Relaxed structures: amorphous Sb6Te54Se40

A learned potential made each cell by melting and quenching, and DFT then relaxed it at 0 K.

A cell of the glass, with its volume free (6 Sb, 40 Se and 54 Te atoms), relaxed in r2SCAN+rVV10:
100
Lattice="14.9695 0 0 0 14.9695 0 0 0 14.9695" pbc="T T T"
Te 6.717 5.186 0.479
Se 11.892 3.103 0.729
Te 2.18 6.173 0.845
Se 8.524 8.177 0.79
Te 8.282 1.58 0.896
Se 14.671 1.231 1.048
Se 0.838 9.916 0.978
Se 8.977 4.083 1.074
Se 4.937 10.078 1.05
Te 10.052 10.244 1.107
Te 7.079 13.342 1.195
Sb 1.489 14.336 1.194
Te 12.195 0.572 1.436
Te 5.03 1.89 1.964
Te 12.335 7.189 2.367
Sb 6.453 8.36 2.387
Se 5.258 4.462 2.475
Se 2.575 1.909 2.752
Se 0.307 12.812 2.961
Te 0.073 4.013 3.121
Te 4.027 11.106 3.197
Te 12.706 13.031 3.162
Te 5.222 13.765 3.188
Se 9.713 13.555 3.281
Te 9.832 1.073 3.482
Se 2.996 7.322 3.627
Se 9.899 9.955 3.647
Te 12.484 4.867 3.836
Te 7.387 10.529 3.951
Te 14.75 9.089 4.085
Te 9.004 6.446 4.592
Te 1.421 5.558 4.988
Te 0.961 0.495 5.22
Te 3.646 3.444 5.219
Te 7.519 4.201 5.185
Se 5.461 1.426 5.433
Se 3.464 8.09 5.835
Te 1.645 10.042 5.947
Te 12.851 8.504 6.035
Te 2.733 13.529 6.08
Se 8.754 12.59 6.182
Se 13.029 2.55 6.281
Sb 11.886 11.215 6.263
Te 13.476 14.649 6.318
Te 8.161 8.331 6.465
Se 14.283 12.118 6.766
Se 10.156 14.512 6.777
Se 8.991 2.908 6.858
Se 5.533 11.753 7.097
Te 0.276 3.417 7.203
Te 4.929 5.08 7.187
Te 4.263 0.704 7.556
Sb 11.786 5.102 7.832
Te 8.412 11.374 8.407
Te 3.563 10.98 8.494
Se 11.277 7.628 8.63
Te 6.363 14.136 8.571
Se 8.936 7.271 8.662
Sb 1.922 7.382 8.72
Se 2.892 4.954 8.783
Se 14.222 5.22 8.812
Se 11.01 10.963 8.771
Te 14.325 9.782 9.11
Se 4.265 8.568 9.155
Te 9.841 0.107 9.274
Te 8.412 3.419 9.297
Te 0.682 14.353 9.423
Se 6.032 1.72 9.473
Se 10.883 4.112 10.023
Te 12.235 13.601 9.989
Te 3.042 13.997 10.917
Se 13.915 0.427 11.013
Te 13.873 7.674 11.026
Te 14.508 11.702 11.111
Te 3.292 1.746 11.211
Te 5.508 11.017 11.343
Se 5.456 4.494 11.367
Se 1.438 7.442 11.354
Te 6.261 6.894 11.712
Se 10.099 7.321 11.741
Te 6.141 13.645 12.114
Se 1.508 4.339 12.18
Te 9.875 0.665 12.465
Te 9.681 9.915 12.457
Se 1.223 2.045 12.802
Se 8.46 6.072 12.825
Te 12.9 10.253 12.979
Se 7.681 1.661 13.129
Te 12.219 3.051 13.173
Te 7.009 9.732 13.278
Sb 3.876 4.311 13.462
Te 13.698 5.464 13.519
Te 9.497 12.97 13.55
Se 0.562 13.175 13.961
Se 4.077 6.834 14.113
Te 12.233 12.751 14.147
Te 2.212 11.253 14.242
Se 5.122 13.782 14.445
Te 11.537 6.74 14.726
Se 0.428 7.811 14.946

A cell of the glass, with its volume free (6 Sb, 40 Se and 54 Te atoms), relaxed in r2SCAN+rVV10:
100
Lattice="15.0033 0 0 0 15.0033 0 0 0 15.0033" pbc="T T T"
Te 9.807 2.653 0.259
Se 6.562 4.832 0.342
Te 9.15 10.592 0.252
Te 12.648 3.132 0.537
Se 0.939 5.35 0.613
Se 5.033 13.976 0.592
Se 7.668 1.167 0.77
Te 3.476 5.051 0.847
Se 2.068 11.73 0.924
Te 10.766 13.167 1.07
Te 7.994 6.74 1.355
Te 5.334 9.844 1.736
Te 11.845 8.138 1.836
Te 2.764 14.071 1.831
Te 14.699 8.181 1.878
Te 6.572 2.887 2.25
Te 6.404 12.501 2.196
Te 12.922 11.976 2.356
Se 9.297 9.431 2.465
Se 3.266 2.19 2.731
Te 0.782 2.295 2.67
Se 2.452 10.206 2.747
Te 14.656 14.656 2.728
Te 10.361 3.672 3.109
Te 12.367 1.565 3.225
Se 14.577 6.152 3.526
Se 0.148 10.006 3.67
Te 9.112 13.306 3.706
Te 6.108 8.655 4.137
Se 6.398 1.116 4.624
Se 5.451 4.718 4.621
Te 12.327 6.641 4.725
Sb 5.207 13.798 4.978
Se 9.185 2.977 5.276
Te 3.614 8.38 5.299
Te 14.827 3.465 5.391
Te 11.216 13.894 5.411
Se 9.972 8.415 5.615
Se 14.746 13.144 5.739
Sb 4.339 2.615 5.822
Te 7.755 5.029 5.813
Se 7.463 12.858 5.824
Te 12.148 9.905 5.941
Te 3.188 11.004 6.061
Te 2.073 4.75 6.329
Te 1.978 14.217 6.355
Se 10.833 11.884 7.004
Se 13.249 6.096 7.107
Se 14.624 11.257 7.207
Te 13.9 1.63 7.409
Te 8.373 9.594 7.383
Se 6.842 7.554 7.572
Se 4.91 14.361 7.643
Sb 7.344 0.309 7.672
Se 5.673 3.53 8.012
Se 10.619 1.462 8.419
Te 1.209 0.828 8.531
Te 13.196 8.283 8.496
Te 10.243 5.645 8.671
Te 4.083 10.99 8.696
Se 8.589 13.262 8.72
Te 4.272 6.827 9.06
Se 13.472 11.941 9.169
Se 9.797 9.536 9.408
Te 2.425 8.969 9.509
Te 2.048 4.826 9.584
Te 14.012 4.411 9.664
Te 11.045 3.444 10.039
Te 4.463 2.582 10.056
Te 7.776 6.052 10.123
Te 10.202 14.489 10.258
Te 6.942 1.24 10.563
Se 13.776 6.737 10.66
Sb 0.549 11.289 10.658
Se 5.228 6.822 11.323
Te 7.528 10.175 11.272
Se 13.305 0.864 11.408
Sb 3.511 13.986 11.375
Se 11.501 10.956 11.828
Se 6.295 14.146 11.847
Te 0.168 2.535 12.171
Se 2.51 4.808 12.203
Te 9.312 12.16 12.228
Se 0.821 13.307 12.164
Se 14.471 9.592 12.301
Te 8.448 4.644 12.469
Se 3.524 11.701 12.586
Se 12.487 4.571 13.238
Sb 0.727 6.423 13.199
Se 3.598 0.776 13.32
Se 10.011 0.756 13.363
Te 5.854 11.134 13.444
Te 12.318 14.801 13.527
Te 10.453 6.069 13.72
Se 2.313 8.404 13.878
Te 7.752 8.152 13.967
Te 11.873 9.543 14.137
Te 1.229 0.987 14.273
Se 4.228 7.355 14.744
Te 14.161 11.045 14.91

A cell of the glass, with its volume free (6 Sb, 40 Se and 54 Te atoms), relaxed in r2SCAN+rVV10:
100
Lattice="15.0219 0 0 0 15.0219 0 0 0 15.0219" pbc="T T T"
Se 12.138 10.078 0.258
Se 2.545 9.174 0.514
Te 15.004 1.062 0.62
Se 11.891 2.395 0.818
Sb 8.673 10.586 1.026
Te 2.395 13.02 1.239
Se 6.322 5.135 1.337
Te 6.437 2.042 1.698
Te 0.077 4.034 1.653
Te 6.523 14.297 1.747
Se 9.577 13.538 1.821
Se 6.208 11.026 1.862
Se 11.956 13.662 1.901
Te 10.061 3.546 2.24
Se 10.427 6.049 2.218
Te 0.5 7.031 2.28
Sb 7.958 7.151 2.37
Te 12.621 11.321 2.579
Se 4.633 5.738 2.824
Te 5.174 8.314 2.842
Se 0.05 14.902 2.916
Te 2.141 10.642 2.958
Se 9.535 9.264 3.107
Te 4.162 13.747 3.39
Te 13.307 8.027 3.601
Se 3.617 1.059 4.041
Te 13.625 1.488 4.29
Te 7.407 2.267 4.33
Se 1.917 6.576 4.345
Se 9.683 1.072 4.402
Te 0.423 3.574 4.393
Te 9.13 13.569 4.565
Se 8.106 6.397 5.252
Te 13.799 12.623 5.298
Te 1.784 12.111 5.437
Te 12.09 5.141 5.605
Te 0.294 8.615 5.797
Te 8.862 10.368 5.805
Se 5.212 3.779 6.125
Te 6.859 8.387 6.206
Te 4.433 11.038 6.227
Te 2.515 0.18 6.435
Te 4.247 6.198 6.879
Te 13.239 10.265 6.942
Te 10.642 6.98 7.009
Te 7.554 3.973 7.176
Se 13.517 14.355 7.239
Se 2.599 2.602 7.339
Te 11.908 2.895 7.377
Te 8.975 14.012 7.522
Te 2.645 8.832 7.705
Se 6.616 14.892 7.664
Se 0.262 2.854 7.879
Sb 14.408 6.136 8.01
Te 7.696 11.34 8.231
Se 12.555 7.966 8.621
Se 4.302 12.148 8.635
Se 12.233 13.278 8.872
Se 10.221 4.019 8.964
Se 1.983 12.103 9.05
Se 1.328 14.448 9.031
Te 6.839 2.024 9.138
Se 1.356 7.175 9.379
Te 4.333 5.425 9.557
Te 7.728 8.802 9.625
Te 7.099 5.265 10.043
Te 9.685 1.749 10.14
Te 13.764 11.565 10.096
Sb 0.684 3.377 10.418
Se 13.785 5.09 10.388
Se 2.798 0.464 10.61
Se 10.842 6.738 11.121
Sb 3.975 8.85 11.199
Se 10.09 13.598 11.154
Te 8.051 12.188 11.365
Se 14.374 1.39 11.526
Se 9.122 9.855 11.553
Te 3.639 13.204 11.689
Te 12.082 2.552 11.841
Te 1.101 9.119 11.786
Se 4.389 3.089 12.294
Se 7.226 6.21 12.551
Se 5.021 10.736 12.618
Te 13.798 12.85 12.572
Te 12.375 8.158 12.678
Te 9.608 5.258 12.762
Te 7.222 0.126 12.925
Se 4.458 7.065 13.072
Te 6.718 2.829 13.277
Te 1.832 6.021 13.41
Se 14.499 4.628 13.643
Te 11.425 11.909 13.65
Te 10.952 1.047 13.879
Te 1.064 10.722 14.09
Te 4.961 14.01 14.068
Te 3.037 3.718 14.433
Te 12.822 6.269 14.598
Se 2.37 0.53 14.95
Se 8.061 8.191 14.945
Sb 5.219 9.157 14.906

A cell of the glass, with its volume free (6 Sb, 40 Se and 54 Te atoms), relaxed in r2SCAN+rVV10:
100
Lattice="14.9825 0 0 0 14.9825 0 0 0 14.9825" pbc="T T T"
Se 7.865 8.556 0.138
Se 13.37 0.457 0.253
Se 10.625 5.851 0.317
Te 13.85 7.755 0.339
Se 4.109 0.962 0.596
Te 11.671 2.287 0.703
Sb 0.876 1.246 0.909
Te 4.747 5.124 0.901
Te 7.22 3.788 1.073
Te 11.644 9.141 1.289
Te 7.597 14.939 1.411
Se 3.788 12.122 1.937
Se 14.051 4.299 1.973
Se 1.738 8.935 2.208
Se 12.961 10.975 2.347
Te 10.155 14.911 2.361
Se 1.209 5.12 2.596
Se 9.746 5.474 2.612
Te 4.423 8.742 2.595
Te 7.68 8.919 2.693
Sb 1.327 12.709 2.681
Te 7.339 11.68 2.926
Se 6.867 2.237 3.139
Te 4.391 1.056 3.276
Te 4.521 6.132 3.505
Te 13.3 14.367 3.662
Te 0.707 7.292 3.82
Se 13.235 3.591 4.08
Te 9.878 12.398 4.085
Te 11.513 6.501 4.155
Se 2.116 14.606 4.262
Te 14.962 1.594 4.374
Se 1.279 11 4.722
Se 10.768 8.903 4.992
Te 13.047 10.053 5.016
Te 7.904 4.497 5.175
Te 4.291 9.94 5.343
Se 2.495 3.136 5.539
Se 11.867 14.146 5.742
Se 6.66 14.697 5.894
Se 6.735 9.477 5.954
Te 4.891 1.637 6.306
Te 9.852 2.935 6.283
Se 8.872 6.612 6.361
Te 1.081 12.736 6.636
Te 9.114 11.8 6.687
Se 1.369 4.539 7.008
Se 6.99 7.549 7.385
Te 12.633 5.62 7.569
Te 8.538 14.622 7.679
Se 14.651 7.23 7.755
Te 13.42 9.489 7.909
Te 13.124 13.137 7.913
Te 3.235 0.093 8.069
Se 4.107 10.701 8.104
Te 3.887 7.394 8.316
Se 8.626 2.264 8.404
Te 1.489 10.488 8.358
Te 14.732 0.938 8.467
Se 4.403 4.9 8.505
Sb 5.9 12.681 8.956
Sb 10.249 8.561 9.24
Se 7.524 10.659 9.237
Te 0.741 3.436 9.296
Te 12.131 1.691 9.373
Se 11.269 14.268 9.465
Se 6.524 4.818 9.604
Te 11.546 6.14 10.012
Te 3.622 1.976 10.245
Te 2.036 7.852 10.324
Te 2.124 13.078 10.55
Se 11.538 10.478 10.594
Se 6.064 1.114 10.656
Te 14.364 13.01 10.887
Se 8.698 8.116 11.263
Se 5.395 12.555 11.478
Te 6.039 6.411 11.605
Se 3.519 9.608 11.624
Sb 7.479 10.631 11.839
Se 2.412 0.303 11.928
Te 13.904 2.067 11.955
Te 14.449 10.261 11.954
Te 8.25 13.706 12.288
Te 8.883 3.284 12.365
Se 4.208 4.851 12.686
Se 13.403 7.568 12.887
Te 6.441 2.121 13.014
Te 10.574 10.159 13.006
Se 10.663 14.356 12.978
Te 12.355 3.845 13.321
Te 1.787 10.279 13.429
Te 1.389 2.869 13.499
Se 0.353 5.29 13.491
Te 8.513 5.705 13.734
Te 2.614 6.57 13.841
Te 5.598 8.879 13.772
Te 11.635 12.366 14.252
Se 1.148 13.958 14.516
Sb 3.768 13.49 14.693
Te 7.575 12.565 14.828

A cell of the glass, with its volume free (6 Sb, 40 Se and 54 Te atoms), relaxed in r2SCAN+rVV10:
100
Lattice="14.9991 0 0 0 14.9991 0 0 0 14.9991" pbc="T T T"
Se 0.014 8.732 0.003
Te 6.645 0.771 0.176
Te 12.098 0.322 0.391
Te 7.648 4.155 0.415
Se 13.881 5.169 0.476
Se 4.271 3.439 0.632
Se 6.021 8.779 0.606
Te 3.097 14.3 0.681
Te 1.014 6.537 1.001
Se 11.832 9.236 1.035
Se 9.056 12.658 0.975
Te 11.153 3.259 1.068
Te 9.242 9.278 1.102
Se 0.621 14.694 1.274
Te 14.451 12.394 1.392
Se 10.147 5.71 1.734
Te 1.925 3.316 1.752
Te 2.755 10.4 1.8
Te 9.284 14.899 1.939
Se 5.317 10.502 2.079
Se 6.535 4.321 2.753
Te 12.122 7.01 2.8
Se 3.991 13.493 2.95
Te 5.456 0.596 3.219
Te 8.873 10.83 3.34
Te 14.105 2.042 3.413
Te 7.794 6.561 3.705
Se 0.26 6.45 3.95
Se 7.605 14.523 4.011
Se 12.619 12.826 4.227
Te 3.527 3.857 4.272
Te 2.903 6.918 4.4
Te 12.401 3.751 4.757
Te 1.934 9.699 4.816
Se 8.936 8.771 5.031
Se 14.761 13.248 5.04
Te 11.04 14.651 5.114
Te 5.72 7.544 5.289
Se 5.58 11.698 5.443
Te 0.771 1.123 5.475
Te 11.382 7.651 5.455
Se 1.704 3.492 6.047
Te 14.029 6.144 6.143
Te 8.352 1.926 6.497
Te 3.313 11.51 6.619
Te 5.644 5.086 6.73
Se 4.452 0.539 6.779
Se 13.142 10.278 6.807
Se 9.33 11.438 6.947
Te 9.457 4.44 6.962
Te 13.146 2.352 7.33
Te 0.296 8.502 7.361
Te 14.788 12.097 7.541
Te 10.644 13.527 7.732
Se 2.407 6.78 7.817
Sb 6.896 11.972 7.786
Te 4.296 2.535 8.386
Se 6.449 9.534 8.512
Se 11.355 3.835 8.558
Te 4.274 13.793 8.789
Te 8.294 0.667 8.923
Se 1.713 14.43 8.967
Se 9.822 8.411 9.088
Te 13.338 0.069 9.216
Te 6.146 6.078 9.301
Te 13.707 7.478 9.592
Sb 4.175 9.79 9.714
Sb 12.052 9.833 9.721
Se 0.607 4.217 10.245
Te 6.203 1.911 10.344
Sb 2.034 6.385 10.309
Te 0.137 10.749 10.378
Se 4.269 4.924 10.517
Te 10.05 6.404 10.598
Se 10.466 12.635 10.566
Te 7.967 12.437 10.906
Se 4.529 11.978 11.007
Te 0.763 13.359 11.119
Te 12.712 1.77 11.311
Se 4.812 8.381 12.032
Se 8.161 10.154 12.126
Se 0.941 1.268 12.266
Se 11.898 8.979 12.326
Te 14.504 5.023 12.433
Te 8.871 3.165 12.511
Te 3.461 0.897 12.567
Te 11.884 14.546 12.795
Se 8.328 0.765 12.968
Te 9.064 7.312 13.079
Sb 1.89 8.774 13.106
Se 3.99 3.266 13.301
Sb 5.802 10.373 13.433
Se 11.239 3.683 13.54
Te 6.625 6.094 13.579
Te 11.811 11.032 13.795
Te 14.644 11.567 13.757
Te 0.062 2.865 14.166
Se 2.858 10.982 14.198
Se 2.932 6.669 14.275
Se 6.209 13.435 14.677

A cell of the glass, with its volume free (6 Sb, 40 Se and 54 Te atoms), relaxed in r2SCAN+rVV10:
100
Lattice="14.9795 0 0 0 14.9795 0 0 0 14.9795" pbc="T T T"
Se 5.047 8.669 0.03
Te 8.137 2.409 0.226
Se 1.776 11 0.315
Te 8.83 14.088 0.324
Se 3.344 0.057 0.431
Te 14.355 7.446 0.504
Te 11.648 8.308 0.86
Se 1.858 3.301 0.953
Se 5.564 12.028 1.623
Sb 1.077 14.164 1.557
Te 5.826 3.028 1.681
Se 8.046 6.138 2.158
Te 4.951 0.515 2.391
Se 3.364 7.088 2.424
Se 11.075 14.076 2.437
Se 10.21 5.194 2.548
Te 8.211 10.651 2.46
Sb 3.256 10.881 2.464
Te 12.989 1.719 2.612
Te 9.654 2.675 2.604
Te 13.45 4.481 2.634
Te 12.82 12.224 2.746
Se 0.388 0.976 3.347
Te 10.741 9.435 3.328
Te 1.095 7.183 3.376
Se 0.414 9.761 3.402
Se 2.34 13.089 3.571
Se 3.278 3.991 3.894
Te 6.493 9.287 4.226
Te 8.975 14.319 4.607
Se 13.157 8.092 4.979
Te 3.285 1.77 5.13
Se 14.321 4.574 5.067
Te 5.411 5.039 5.096
Te 9.114 7.696 5.089
Se 5.516 13.047 5.438
Te 12.694 12.605 5.538
Se 6.302 2.586 5.589
Te 11.006 0.96 5.738
Te 8.639 3.874 5.805
Sb 0.689 11.016 5.75
Te 10.149 11.689 5.895
Se 1.498 7.014 6.078
Se 3.151 10.614 6.241
Te 6.946 14.781 6.537
Te 11.557 7.139 6.601
Te 6.855 10.708 6.573
Te 12.392 4.335 6.673
Te 3.737 7.942 6.681
Se 14.751 1.639 7.076
Te 1.926 2.946 7.361
Se 4.671 5.326 7.444
Se 2.532 14.069 7.516
Se 14.507 9.584 7.627
Te 7.872 8.195 7.807
Se 9.175 3.7 8.237
Te 0.085 14.225 8.227
Te 10.424 1.233 8.343
Te 14.907 5.614 8.814
Te 10.465 10.667 8.78
Te 3.671 0.762 9.068
Se 7.971 13.928 9.447
Te 0.188 11.215 9.475
Te 2.888 10.48 9.646
Te 5.752 8.442 9.714
Te 5.869 12.328 9.67
Te 11.771 12.895 9.805
Te 12.851 7.262 9.928
Se 1.741 6.904 10.17
Te 7.086 2.409 10.653
Se 4.433 14.011 10.907
Te 4.616 5.603 11.013
Se 11.166 4.067 11.107
Te 11.09 9.526 11.395
Te 7.294 9.985 11.418
Te 9.55 13.576 11.437
Se 7.049 4.778 11.536
Se 10.666 1.825 11.696
Se 9.071 8.043 11.844
Se 12.786 0.725 11.943
Sb 0.741 5.398 12.044
Se 2.73 9.976 12.133
Te 1.623 0.811 12.25
Se 3.389 3.745 12.427
Se 13.611 7.137 12.45
Se 0.725 13.405 12.459
Te 5.963 1.401 13.055
Se 7.003 14.052 13.314
Te 11.393 5.381 13.367
Sb 3.01 12.296 13.357
Se 6.273 6.996 13.909
Se 1.805 6.878 13.965
Te 0.273 2.486 14.12
Te 5.934 10.993 14.242
Te 12.447 12.067 14.289
Te 12.525 14.8 14.375
Te 9.644 11.494 14.655
Se 12.152 3.565 14.777
Sb 3.454 5.021 14.808
Te 8.653 7.25 14.857
